Relaxed surfaces of PPdMg (F-43m)

Miller indices refer to the conventional cell with roughly a = 5.8 Å. A slab's termination, or an adsorbate's site, needn't be the most stable one. Unless it was free, the lattice is the bulk crystal's, which may come from another functional.

A (110) slab (8 Mg, 8 P and 8 Pd atoms), relaxed in r2SCAN:
24
Lattice="4.1519 0 0 0 5.8716 0 0 0 28.8516" pbc="T T F"
Mg 2.076 4.683 6.711
P 0 0.304 6.934
Pd 2.076 1.431 7.179
P 2.076 3.212 8.654
Pd 0 4.529 9.014
Mg 0 1.639 9.191
Mg 2.076 4.183 10.99
P 0 5.839 11.139
Pd 2.076 1.093 11.649
Pd 0 4.17 12.904
P 2.076 2.886 13.202
Mg 0 1.284 13.513
Mg 2.076 4.22 15.339
P 0 5.822 15.65
Pd 2.076 1.234 15.948
Pd 0 4.029 17.203
P 2.076 2.904 17.712
Mg 0 1.247 17.861
Mg 2.076 4.575 19.661
Pd 2.076 1.593 19.837
P 0 0.276 20.198
Pd 0 4.367 21.673
P 2.076 3.24 21.917
Mg 0 1.747 22.14

A (110) slab (16 Mg, 16 P and 16 Pd atoms), relaxed in r2SCAN:
48
Lattice="4.1519 0 0 0 11.7433 0 0 0 30.9275" pbc="T T F"
P 0 0.384 7.398
Pd 2.076 1.512 7.529
Mg 2.076 10.62 7.5
P 2.076 3.596 8.614
P 2.076 8.663 9.085
Pd 0 10.272 9.129
Mg 0 7.266 9.233
Pd 0 4.512 9.405
Mg 0 1.872 9.485
Mg 2.076 4.151 11.183
Mg 2.076 10.092 11.175
P 0 11.683 11.189
P 0 5.816 11.372
Pd 2.076 7.148 11.456
Pd 2.076 1.109 11.655
Pd 0 4.294 13.337
P 2.076 8.768 13.341
Pd 0 10.252 13.289
P 2.076 2.861 13.362
Mg 0 1.38 13.459
Mg 0 7.287 13.458
Pd 2.076 7.314 15.388
Pd 2.076 1.442 15.54
Mg 2.076 4.31 15.466
P 0 5.743 15.473
Mg 2.076 10.182 15.462
P 0 11.615 15.455
Mg 0 1.415 17.47
Mg 0 7.252 17.468
P 2.076 2.896 17.586
Pd 0 4.381 17.639
P 2.076 8.733 17.565
Pd 0 10.166 17.591
Pd 2.076 6.98 19.273
Pd 2.076 1.276 19.471
P 0 11.688 19.555
P 0 5.811 19.739
Mg 2.076 10.022 19.745
Mg 2.076 4.22 19.753
Mg 0 7.744 21.443
Pd 0 10.384 21.523
Mg 0 1.395 21.695
P 2.076 2.792 21.843
Pd 0 4.4 21.799
P 2.076 9.468 22.314
Mg 2.076 4.748 23.428
Pd 2.076 7.384 23.398
P 0 6.255 23.53

A (111) slab (5 Mg, 5 P and 5 Pd atoms), relaxed in r2SCAN with the first 7 atoms held:
15
Lattice="4.1519 0 0 -2.0759 3.5956 0 0 0 29.575" pbc="T T F"
P 0 2.397 11.397
Mg 2.076 1.199 12.245
Pd 0 2.397 13.94
P 2.076 1.199 14.787
Mg 0 0 15.635
Pd 2.076 1.199 17.33
P 0 0 18.177
Pd 2.076 1.199 7.524
P 0 0 7.853
Mg 0 2.397 8.876
Pd 0 0 10.519
Mg 0 2.397 19.09
Pd 0 0 20.668
P 0 2.397 21.648
Mg 2.076 1.199 22.135

A (331) slab (10 Mg, 10 P and 10 Pd atoms), relaxed in r2SCAN with the first 12 atoms held:
30
Lattice="4.1519 0 0 2.0759 9.0488 0 0 0 27.1169" pbc="T T F"
Pd 2.076 2.381 11.201
P 4.152 0.953 11.538
Mg 4.152 8.573 11.875
Pd 4.152 5.715 12.548
P 2.076 4.286 12.885
Mg 4.152 2.858 13.222
Pd 0 0 13.895
P 4.152 7.62 14.232
Mg 2.076 6.191 14.569
Pd 2.076 3.334 15.242
P 4.152 1.905 15.579
Mg 2.076 0.476 15.916
Pd 2.076 1.261 7.712
P 4.152 0.119 7.79
Mg 4.152 7.584 7.857
P 2.076 3.61 8.23
Pd 4.152 4.858 8.654
Mg 4.152 2.245 9.288
Pd 2.076 7.988 9.958
P 4.152 6.634 10.218
Mg 2.076 5.036 10.448
Pd 4.152 6.326 16.276
P 2.076 5.263 16.981
Mg 4.152 3.711 17.442
Pd 4.152 0.872 17.755
Mg 2.076 7.331 18.43
P 4.152 8.905 18.541
Pd 2.076 4.568 19.222
Mg 2.076 2.051 19.685
P 4.152 3.749 20.042

A (210) slab (20 Mg, 20 P and 20 Pd atoms), relaxed in r2SCAN with the first 20 atoms held:
60
Lattice="5.8716 0 0 0 13.1294 0 0 0 27.4494" pbc="T T F"
P 0 1.313 11.755
P 2.936 7.878 11.755
Pd 1.468 5.908 12.412
Mg 4.404 5.908 12.412
Mg 1.468 12.473 12.412
Pd 4.404 12.473 12.412
P 2.936 3.939 13.068
P 0 10.504 13.068
Pd 1.468 1.969 13.725
Mg 4.404 1.969 13.725
Mg 1.468 8.534 13.725
Pd 4.404 8.534 13.725
P 2.936 0 14.381
P 0 6.565 14.381
Mg 1.468 4.595 15.038
Pd 4.404 4.595 15.038
Pd 1.468 11.16 15.038
Mg 4.404 11.16 15.038
P 0 2.626 15.694
P 2.936 9.191 15.694
Pd 4.252 1.817 7.476
P 0.558 1.012 7.596
P 3.241 6.189 7.592
Mg 3.912 8.596 8.005
P 2.132 2.33 8.325
P 0.423 9.513 8.343
Mg 1.441 11.761 8.275
Mg 4.643 4.201 8.442
Pd 1.768 4.61 8.693
Mg 1.152 7.18 8.905
Pd 4.555 10.997 9.029
Mg 4.344 0.807 9.778
Pd 3.873 6.732 9.917
Pd 1.456 0.64 9.967
Pd 2.295 9.409 10.08
P 0.108 5.273 10.405
P 2.953 11.842 10.446
Mg 5.155 9.277 10.918
Mg 1.756 3.188 10.951
Pd 4.779 3.42 11.371
Pd 1.843 7.083 16.079
Mg 2.219 1.226 16.531
Mg 4.692 7.316 16.498
P 3.044 5.23 17.044
P 0.017 11.791 17.003
Pd 5.231 1.094 17.37
Pd 0.937 3.771 17.533
Pd 4.391 9.864 17.482
Mg 1.409 9.697 17.672
Pd 1.62 12.636 18.421
Mg 4.088 3.324 18.544
Pd 4.704 5.893 18.757
Mg 1.707 6.302 19.007
P 3.359 0.99 19.107
P 5.068 8.174 19.125
Mg 4.377 11.872 19.175
Mg 0.976 1.908 19.445
P 0.306 4.314 19.858
P 3.494 9.492 19.854
Pd 1.316 8.687 19.974

A (211) slab (20 Mg, 20 P and 20 Pd atoms), relaxed in r2SCAN with the first 24 atoms held:
60
Lattice="8.3038 0 0 0 10.17 0 0 0 25.1069" pbc="T T F"
P 2.076 0 10.756
P 6.228 0 10.756
Mg 2.076 2.542 10.756
Mg 6.228 2.542 10.756
Pd 2.076 7.627 10.756
Pd 6.228 7.627 10.756
Pd 0 4.237 11.954
Pd 4.152 4.237 11.954
P 0 6.78 11.954
P 4.152 6.78 11.954
Mg 0 9.322 11.954
Mg 4.152 9.322 11.954
Pd 2.076 0.847 13.153
Pd 6.228 0.847 13.153
P 2.076 3.39 13.153
P 6.228 3.39 13.153
Mg 2.076 5.932 13.153
Mg 6.228 5.932 13.153
P 0 0 14.351
P 4.152 0 14.351
Mg 0 2.542 14.351
Mg 4.152 2.542 14.351
Pd 0 7.627 14.351
Pd 4.152 7.627 14.351
P 4.152 0.118 7.233
P 0 0.11 7.251
Pd 0 7.794 7.4
Pd 4.152 7.802 7.392
Mg 2.076 1.763 7.578
Mg 6.228 1.763 7.578
P 2.074 6.55 7.84
P 6.23 6.55 7.84
Mg 2.081 9.106 8.41
Mg 6.223 9.106 8.41
Pd 2.08 4.276 8.638
Pd 6.224 4.276 8.638
P 0 3.326 9.226
P 4.152 3.322 9.234
Mg 4.152 6.068 9.448
Mg 0 6.068 9.464
Pd 0 0.943 9.59
Pd 4.152 0.928 9.582
Pd 1.998 4.163 15.44
Pd 6.306 4.163 15.44
Mg 2.091 9.271 15.389
Mg 6.213 9.271 15.389
P 2.095 6.592 15.581
P 6.209 6.592 15.581
Mg 4.152 5.478 16.788
Pd 0 0.119 16.892
P 4.152 2.947 16.857
P 0 4.066 16.912
Pd 4.152 0.427 17.095
Mg 0 6.674 17.181
Mg 1.727 2.239 17.391
Mg 6.577 2.239 17.391
Pd 2.71 7.837 17.405
Pd 5.594 7.837 17.405
P 2.027 9.953 18.037
P 6.277 9.953 18.037

A (111) slab (20 Mg, 20 P and 20 Pd atoms), relaxed in r2SCAN with the first 28 atoms held:
60
Lattice="8.3038 0 0 -4.1519 7.1913 0 0 0 29.575" pbc="T T F"
P 0 2.397 11.397
P 4.152 2.397 11.397
P -2.076 5.993 11.397
P 2.076 5.993 11.397
Mg 2.076 1.199 12.245
Mg 6.228 1.199 12.245
Mg 0 4.794 12.245
Mg 4.152 4.794 12.245
Pd 0 2.397 13.94
Pd 4.152 2.397 13.94
Pd -2.076 5.993 13.94
Pd 2.076 5.993 13.94
P 2.076 1.199 14.787
P 6.228 1.199 14.787
P 0 4.794 14.787
P 4.152 4.794 14.787
Mg 0 0 15.635
Mg 4.152 0 15.635
Mg -2.076 3.596 15.635
Mg 2.076 3.596 15.635
Pd 2.076 1.199 17.33
Pd 6.228 1.199 17.33
Pd 0 4.794 17.33
Pd 4.152 4.794 17.33
P 0 0 18.177
P 4.152 0 18.177
P -2.076 3.596 18.177
P 2.076 3.596 18.177
P 4.152 0 7.057
Pd 1.983 1.252 7.386
Pd 6.321 1.252 7.386
Pd 0 4.686 7.386
P 2.128 3.626 7.906
P 6.175 3.626 7.906
P 4.152 7.131 7.906
Pd 4.152 4.794 8.646
Mg 4.152 2 8.807
Mg -1.732 6.191 8.807
Mg 1.732 6.191 8.807
Mg 0 2.397 8.909
Pd 2.183 3.657 10.409
Pd 6.121 3.657 10.409
Pd 4.152 7.068 10.409
Pd 4.152 0 10.961
Mg 0 2.397 19.106
Mg 4.152 2.398 19.069
Mg -2.076 5.992 19.069
Mg 2.076 5.992 19.069
Pd 4.152 0 20.689
Pd 2.09 3.603 20.67
Pd 6.214 3.603 20.67
Pd 4.152 7.176 20.67
P 4.152 2.391 21.623
P -2.071 5.996 21.623
P 2.071 5.996 21.623
P 0 2.397 21.674
Mg 2.075 1.199 22.133
Mg 6.229 1.199 22.133
Mg 0 4.793 22.133
Mg 4.152 4.794 22.102
